Relaxed point defects in Zr2TiN (Immm)

Each is one defect in a periodic cell, named by the atoms that it adds and removes. Nearby atoms may have rearranged, and its site needn't be the most stable one. Unless it was free, the lattice is the bulk crystal's, which may come from another functional.

One interstitial Cl atom (ClN16Ti16Zr32), relaxed in r2SCAN with the lattice free:
65
Lattice="6.6666 8.1834 0 6.6666 -8.1834 0 -6.6666 0 -10.0344" pbc="T T T"
N 0 -2.048 -10.03
Zr 4.945 -2.048 -8.572
Zr 1.72 6.136 -8.572
Zr 1.671 -6.118 -8.543
Zr -1.66 -2.048 -8.515
Zr 1.659 -2.048 -8.515
Zr -1.671 2.023 -8.543
Zr 1.671 2.023 -8.543
Zr 4.995 2.066 -8.543
Cl 6.666 -2.048 -6.726
Zr 0 -4.132 -6.55
Zr 3.313 -4.108 -6.552
Zr -3.314 0.013 -6.552
Zr 0 0.037 -6.55
Zr 3.313 0.013 -6.552
Zr 3.353 4.075 -6.552
Zr 6.666 0.352 -6.509
Zr 0 3.736 -6.509
N 1.662 -4.084 -5.02
N 4.997 -4.117 -5.01
Ti -1.649 -2.048 -5.032
Ti 1.648 -2.048 -5.032
Ti 4.983 -2.048 -5.046
N -1.662 -0.011 -5.02
N 1.662 -0.011 -5.02
N 4.997 0.022 -5.01
N 8.335 0.022 -5.01
N 1.669 4.066 -5.01
N 5.004 4.099 -5.02
Ti 1.683 6.136 -5.046
Ti 4.945 -6.163 -4.936
Ti 1.721 -6.116 -4.936
Ti 1.721 2.02 -4.936
Ti 4.945 2.068 -4.936
Zr 3.334 -4.056 -3.483
Zr 6.666 -4.084 -3.468
Zr 0 -0.018 -3.482
Zr 3.334 -0.039 -3.483
Zr 6.666 -0.011 -3.468
Zr 9.999 -0.039 -3.483
Zr 3.332 4.128 -3.483
Zr 6.666 4.107 -3.482
Zr 5.002 -6.14 -1.561
Zr 1.664 2.044 -1.561
Zr 5.002 2.045 -1.561
Zr 8.331 2.045 -1.561
Zr 1.661 -2.048 -1.547
Zr 5.009 -2.048 -1.537
Zr 8.323 -2.048 -1.537
Zr 5.005 6.136 -1.547
N 6.666 -6.131 -0.037
Ti 3.341 -4.098 -0.036
Ti 6.666 -4.093 -0.027
N 3.354 -2.048 -0.029
N 9.979 -2.048 -0.029
Ti 0 0.012 -0.043
Ti 3.341 0.002 -0.036
Ti 6.666 -0.002 -0.027
Ti 9.991 0.002 -0.036
N 3.333 2.044 -0.042
N 6.666 2.035 -0.037
N 10 2.044 -0.042
Ti 3.324 4.086 -0.036
Ti 6.666 4.077 -0.043
N 6.666 6.136 -0.001
